Relaxed structures from a DFT study of the reaction H(g) + CH3* → CH4(g) (abstraction by a radical) at a surface Si atom on otherwise H-covered 4H-SiC(0001)

They can include metastable forms and reference structures, such as a clean host or a free molecule. Learned potentials proposed many of the starting structures, and made any amorphous part.

A slab (C49H26Si48), relaxed in r2SCAN+rVV10 with the first 36 atoms held:
123
Lattice="10.6518 0 0 -5.3259 9.2247 0 0 0 27.5" pbc="T T F"
H 1.775 0 6
H 7.101 0 6
H -0.888 1.538 6
H 4.438 1.538 6
H 1.775 3.075 6
H 7.101 3.075 6
H -0.888 4.612 6
H 4.438 4.612 6
H -3.551 6.15 6
H 1.775 6.15 6
H -0.888 7.687 6
H 4.438 7.687 6
C 1.775 0 7.08
C 7.101 0 7.08
C -0.888 1.538 7.08
C 4.438 1.538 7.08
C 1.775 3.075 7.08
C 7.101 3.075 7.08
C -0.888 4.612 7.08
C 4.438 4.612 7.08
C -3.551 6.15 7.08
C 1.775 6.15 7.08
C -0.888 7.687 7.08
C 4.438 7.687 7.08
Si 3.551 0 7.707
Si 8.877 0 7.707
Si 0.888 1.538 7.707
Si 6.213 1.538 7.707
Si -1.775 3.075 7.707
Si 3.551 3.075 7.707
Si 0.888 4.612 7.707
Si 6.213 4.612 7.707
Si -1.775 6.15 7.707
Si 3.551 6.15 7.707
Si -4.438 7.687 7.707
Si 0.888 7.687 7.707
C 3.55 0.001 9.589
C 8.877 0 9.589
C 0.888 1.538 9.589
C 6.213 1.538 9.588
C -1.774 3.075 9.589
C 3.55 3.075 9.589
C 0.888 4.612 9.589
C 6.213 4.612 9.588
C -1.775 6.15 9.588
C 3.55 6.149 9.589
C -4.438 7.688 9.589
C 0.887 7.687 9.588
Si 0.001 0.001 10.223
Si 5.326 0 10.221
Si 2.662 1.538 10.225
Si 7.989 1.538 10.221
Si 0.001 3.075 10.225
Si 5.325 3.075 10.223
Si -2.663 4.612 10.221
Si 2.662 4.612 10.225
Si 0.001 6.149 10.223
Si 5.326 6.15 10.221
Si -2.663 7.688 10.221
Si 2.663 7.687 10.221
C 0.001 0.002 12.113
C 5.325 0.001 12.11
C 2.662 1.539 12.117
C 7.989 1.538 12.11
C 0.001 3.075 12.117
C 5.324 3.075 12.113
C -2.662 4.612 12.11
C 2.662 4.611 12.117
C 0.001 6.148 12.113
C 5.325 6.149 12.11
C -2.663 7.688 12.11
C 2.663 7.687 12.11
Si 3.55 0.001 12.739
Si 8.876 0 12.736
Si 0.888 1.539 12.75
Si 6.214 1.538 12.736
Si -1.775 3.075 12.739
Si 3.549 3.075 12.75
Si 0.888 4.611 12.75
Si 6.214 4.612 12.736
Si 3.55 6.149 12.739
Si -1.775 6.151 12.736
Si -4.439 7.687 12.735
Si 0.887 7.688 12.736
C 3.55 0 14.624
C 0.889 1.539 14.638
C 6.216 1.537 14.619
C -1.775 3.075 14.624
C 3.549 3.075 14.638
C 0.888 4.611 14.639
C 6.216 4.612 14.618
C 3.55 6.15 14.624
C -1.777 6.153 14.618
C 0.886 7.69 14.619
C 6.212 7.685 14.618
C 3.549 9.223 14.619
Si 7.101 0 15.238
Si 4.444 1.536 15.24
Si 9.76 1.533 15.24
Si 7.101 3.075 15.238
Si -0.893 4.617 15.24
Si 4.445 4.615 15.24
Si -3.551 6.15 15.237
Si 1.774 6.156 15.24
Si -0.888 7.687 15.238
Si 4.438 7.688 15.238
Si -3.552 9.218 15.24
Si 1.775 3.075 15.292
H 7.102 0 16.729
H 4.474 1.516 16.731
H 9.728 1.518 16.731
H 7.096 3.076 16.73
H -0.927 4.634 16.73
H 4.477 4.635 16.73
H -3.551 6.15 16.728
H 1.776 6.192 16.731
H -0.885 7.683 16.73
H 4.441 7.692 16.73
H -3.55 9.18 16.73
C 1.775 3.075 17.162
H 2.249 2.176 17.558
H 0.759 3.114 17.557
H 2.316 3.936 17.558

A slab (C49H27Si48, net moment 1 μB), relaxed in r2SCAN+rVV10 with the first 36 atoms held:
124
Lattice="10.6518 0 0 -5.3259 9.2247 0 0 0 27.5" pbc="T T F"
H 1.775 0 6
H 7.101 0 6
H -0.888 1.538 6
H 4.438 1.538 6
H 1.775 3.075 6
H 7.101 3.075 6
H -0.888 4.612 6
H 4.438 4.612 6
H -3.551 6.15 6
H 1.775 6.15 6
H -0.888 7.687 6
H 4.438 7.687 6
C 1.775 0 7.08
C 7.101 0 7.08
C -0.888 1.538 7.08
C 4.438 1.538 7.08
C 1.775 3.075 7.08
C 7.101 3.075 7.08
C -0.888 4.612 7.08
C 4.438 4.612 7.08
C -3.551 6.15 7.08
C 1.775 6.15 7.08
C -0.888 7.687 7.08
C 4.438 7.687 7.08
Si 3.551 0 7.707
Si 8.877 0 7.707
Si 0.888 1.538 7.707
Si 6.213 1.538 7.707
Si -1.775 3.075 7.707
Si 3.551 3.075 7.707
Si 0.888 4.612 7.707
Si 6.213 4.612 7.707
Si -1.775 6.15 7.707
Si 3.551 6.15 7.707
Si -4.438 7.687 7.707
Si 0.888 7.687 7.707
C 3.55 0.001 9.589
C 8.877 0 9.589
C 0.888 1.538 9.59
C 6.213 1.538 9.588
C -1.774 3.075 9.589
C 3.55 3.075 9.589
C 0.888 4.612 9.589
C 6.213 4.612 9.588
C -1.775 6.15 9.588
C 3.55 6.149 9.589
C -4.438 7.688 9.588
C 0.887 7.687 9.588
Si 0.001 0.001 10.223
Si 5.325 0 10.221
Si 2.662 1.538 10.225
Si 7.989 1.538 10.221
Si 0.001 3.075 10.225
Si 5.325 3.075 10.223
Si -2.663 4.612 10.221
Si 2.662 4.611 10.225
Si 0.001 6.149 10.223
Si 5.326 6.15 10.221
Si -2.663 7.688 10.221
Si 2.663 7.687 10.221
C 0.001 0.002 12.113
C 5.325 0.001 12.11
C 2.662 1.539 12.117
C 7.989 1.538 12.11
C 0.001 3.075 12.117
C 5.324 3.075 12.113
C -2.662 4.612 12.11
C 2.662 4.611 12.117
C 0.001 6.148 12.113
C 5.325 6.149 12.11
C -2.663 7.688 12.11
C 2.663 7.687 12.11
Si 3.55 0 12.739
Si 8.876 -0.001 12.736
Si 6.214 1.538 12.736
Si -1.775 3.075 12.739
Si 6.214 4.612 12.736
Si 3.55 6.149 12.739
Si -1.775 6.151 12.736
Si -4.439 7.687 12.736
Si 0.887 7.688 12.736
Si 0.888 1.539 12.75
Si 3.549 3.075 12.75
Si 0.888 4.611 12.75
C 3.55 0 14.625
C 0.889 1.539 14.639
C 6.216 1.537 14.618
C -1.775 3.075 14.624
C 3.549 3.075 14.639
C 0.889 4.611 14.639
C 6.216 4.612 14.619
C -1.777 6.152 14.619
C 3.551 6.15 14.624
C 0.886 7.69 14.619
C 6.212 7.685 14.619
C 3.549 9.222 14.618
Si 7.101 0 15.237
Si 4.445 1.535 15.24
Si 9.759 1.533 15.24
Si 7.101 3.075 15.238
Si -0.893 4.617 15.24
Si 4.444 4.615 15.24
Si -3.551 6.15 15.237
Si 1.774 6.157 15.24
Si -0.888 7.687 15.239
Si 4.438 7.688 15.238
Si -3.552 9.219 15.24
Si 1.775 3.075 15.293
H 7.102 0.001 16.729
H 4.477 1.515 16.73
H 9.724 1.515 16.73
H 7.096 3.075 16.73
H -0.926 4.634 16.73
H 4.475 4.635 16.731
H -3.551 6.15 16.729
H 1.776 6.195 16.73
H -0.885 7.683 16.73
H 4.441 7.692 16.73
H -3.55 9.181 16.731
C 1.775 3.075 17.164
H 2.294 2.201 17.56
H 0.758 3.062 17.559
H 2.271 3.962 17.56
H 1.785 3.09 20.989

A slab (C49H27Si48, net moment 1 μB), relaxed in r2SCAN+rVV10 with the first 36 atoms held:
124
Lattice="10.6518 0 0 -5.3259 9.2247 0 0 0 27.5" pbc="T T F"
H 1.775 0 6
H 7.101 0 6
H -0.888 1.538 6
H 4.438 1.538 6
H 1.775 3.075 6
H 7.101 3.075 6
H -0.888 4.612 6
H 4.438 4.612 6
H -3.551 6.15 6
H 1.775 6.15 6
H -0.888 7.687 6
H 4.438 7.687 6
C 1.775 0 7.08
C 7.101 0 7.08
C -0.888 1.538 7.08
C 4.438 1.538 7.08
C 1.775 3.075 7.08
C 7.101 3.075 7.08
C -0.888 4.612 7.08
C 4.438 4.612 7.08
C -3.551 6.15 7.08
C 1.775 6.15 7.08
C -0.888 7.687 7.08
C 4.438 7.687 7.08
Si 3.551 0 7.707
Si 8.877 0 7.707
Si 0.888 1.538 7.707
Si 6.213 1.538 7.707
Si -1.775 3.075 7.707
Si 3.551 3.075 7.707
Si 0.888 4.612 7.707
Si 6.213 4.612 7.707
Si -1.775 6.15 7.707
Si 3.551 6.15 7.707
Si -4.438 7.687 7.707
Si 0.888 7.687 7.707
C 3.55 0.001 9.589
C 8.877 0 9.588
C 0.888 1.538 9.589
C 6.213 1.538 9.588
C -1.774 3.075 9.589
C 3.55 3.075 9.589
C 0.888 4.612 9.589
C 6.213 4.612 9.588
C -1.775 6.15 9.588
C 3.55 6.149 9.589
C -4.439 7.688 9.588
C 0.887 7.687 9.588
Si 0.001 0.001 10.223
Si 5.325 0 10.221
Si 2.662 1.538 10.225
Si 7.989 1.538 10.221
Si 0.001 3.075 10.225
Si 5.324 3.075 10.223
Si -2.663 4.612 10.221
Si 2.662 4.611 10.225
Si 0.001 6.149 10.223
Si 5.325 6.15 10.221
Si -2.663 7.688 10.221
Si 2.663 7.687 10.221
C 0.001 0.002 12.113
C 5.325 0 12.11
C 2.662 1.539 12.117
C 7.989 1.538 12.11
C 0.001 3.075 12.117
C 5.324 3.075 12.113
C -2.662 4.612 12.11
C 2.662 4.611 12.117
C 0.001 6.148 12.113
C 5.325 6.149 12.11
C -2.663 7.688 12.11
C 2.663 7.687 12.11
Si 3.55 0 12.739
Si 8.876 -0.001 12.736
Si 6.214 1.538 12.736
Si -1.775 3.075 12.739
Si 6.214 4.612 12.736
Si 3.55 6.149 12.739
Si -1.775 6.151 12.736
Si 0.887 7.688 12.736
Si 6.213 7.687 12.736
Si 0.889 1.539 12.75
Si 3.549 3.075 12.75
Si 0.888 4.611 12.75
C 3.551 0 14.625
C 0.889 1.539 14.639
C 6.216 1.537 14.619
C -1.775 3.075 14.625
C 3.549 3.075 14.639
C 0.888 4.611 14.639
C 6.217 4.612 14.618
C 3.551 6.15 14.625
C -1.777 6.152 14.618
C 0.886 7.69 14.619
C 6.212 7.685 14.618
C 3.549 9.222 14.619
Si 7.101 0 15.237
Si 4.444 1.536 15.241
Si 9.759 1.533 15.241
Si 7.101 3.075 15.239
Si -0.893 4.617 15.24
Si 4.445 4.615 15.24
Si -3.551 6.15 15.237
Si 1.774 6.156 15.241
Si -0.887 7.687 15.239
Si 4.438 7.688 15.239
Si -3.552 9.218 15.24
Si 1.775 3.075 15.294
H 7.101 0 16.729
H 4.475 1.516 16.731
H 9.727 1.517 16.731
H 7.095 3.075 16.73
H -0.928 4.635 16.73
H 4.478 4.636 16.73
H -3.551 6.15 16.729
H 1.776 6.192 16.731
H -0.885 7.682 16.73
H 4.441 7.692 16.73
H -3.55 9.178 16.73
C 1.775 3.074 17.164
H 2.24 2.17 17.559
H 0.76 3.123 17.561
H 2.325 3.929 17.561
H 1.685 3.052 20.948

A slab (C49H27Si48, net moment 1 μB), relaxed in r2SCAN+rVV10 with the first 36 atoms held:
124
Lattice="10.6518 0 0 -5.3259 9.2247 0 0 0 27.5" pbc="T T F"
H 1.775 0 6
H 7.101 0 6
H -0.888 1.538 6
H 4.438 1.538 6
H 1.775 3.075 6
H 7.101 3.075 6
H -0.888 4.612 6
H 4.438 4.612 6
H -3.551 6.15 6
H 1.775 6.15 6
H -0.888 7.687 6
H 4.438 7.687 6
C 1.775 0 7.08
C 7.101 0 7.08
C -0.888 1.538 7.08
C 4.438 1.538 7.08
C 1.775 3.075 7.08
C 7.101 3.075 7.08
C -0.888 4.612 7.08
C 4.438 4.612 7.08
C -3.551 6.15 7.08
C 1.775 6.15 7.08
C -0.888 7.687 7.08
C 4.438 7.687 7.08
Si 3.551 0 7.707
Si 8.877 0 7.707
Si 0.888 1.538 7.707
Si 6.213 1.538 7.707
Si -1.775 3.075 7.707
Si 3.551 3.075 7.707
Si 0.888 4.612 7.707
Si 6.213 4.612 7.707
Si -1.775 6.15 7.707
Si 3.551 6.15 7.707
Si -4.438 7.687 7.707
Si 0.888 7.687 7.707
C 3.55 0.001 9.589
C 8.877 0 9.589
C 0.888 1.538 9.589
C 6.214 1.538 9.589
C -1.774 3.075 9.589
C 3.55 3.075 9.59
C 0.888 4.612 9.59
C 6.214 4.612 9.588
C -1.774 6.15 9.588
C 3.55 6.149 9.589
C -4.438 7.687 9.589
C 0.888 7.687 9.589
Si 0 0.001 10.223
Si 5.326 0 10.222
Si 2.662 1.538 10.225
Si 7.989 1.538 10.222
Si 0.001 3.075 10.225
Si 5.325 3.075 10.223
Si -2.662 4.612 10.221
Si 2.662 4.611 10.225
Si 0.001 6.149 10.224
Si 5.326 6.149 10.221
Si -2.663 7.687 10.222
Si 2.663 7.687 10.222
C 0.001 0.002 12.113
C 5.326 0 12.111
C 2.663 1.538 12.116
C 7.989 1.538 12.111
C 0.001 3.074 12.116
C 5.324 3.075 12.113
C -2.662 4.613 12.11
C 2.662 4.611 12.116
C 0.001 6.148 12.115
C 5.325 6.149 12.11
C -2.663 7.688 12.11
C 2.663 7.687 12.111
Si 3.551 0 12.739
Si 8.877 0 12.737
Si 0.889 1.539 12.749
Si 6.214 1.538 12.738
Si -1.775 3.075 12.739
Si 3.549 3.075 12.749
Si 0.889 4.61 12.75
Si 6.214 4.612 12.736
Si 3.55 6.149 12.739
Si -1.775 6.151 12.737
Si 0.888 7.687 12.739
Si 6.213 7.687 12.735
C 3.551 -0.001 14.624
C 0.89 1.539 14.637
C 6.215 1.538 14.621
C -1.775 3.075 14.624
C 3.548 3.075 14.636
C 0.889 4.609 14.638
C 6.216 4.612 14.619
C 3.551 6.15 14.624
C -1.776 6.152 14.62
C 0.888 7.688 14.624
C 6.212 7.685 14.618
C 3.55 9.224 14.622
Si 7.102 0.001 15.24
Si 4.442 1.536 15.241
Si 9.762 1.535 15.241
Si 7.101 3.075 15.239
Si -0.892 4.615 15.24
Si 4.444 4.615 15.238
Si -3.551 6.15 15.237
Si 1.775 6.152 15.242
Si -0.887 7.687 15.241
Si 4.439 7.687 15.239
Si -3.551 9.218 15.238
Si 1.776 3.074 15.296
H 7.104 0.009 16.731
H 4.459 1.519 16.732
H 9.739 1.53 16.733
H 7.098 3.077 16.731
H -0.925 4.629 16.731
H 4.472 4.637 16.729
H 1.781 6.174 16.735
H 7.093 6.152 16.729
H -0.886 7.683 16.733
H 4.441 7.69 16.731
H -3.545 9.181 16.729
C 1.778 3.072 17.174
H 1.427 2.12 17.574
H 2.778 3.25 17.572
H 1.125 3.854 17.567
H 0.58 5.099 19.288
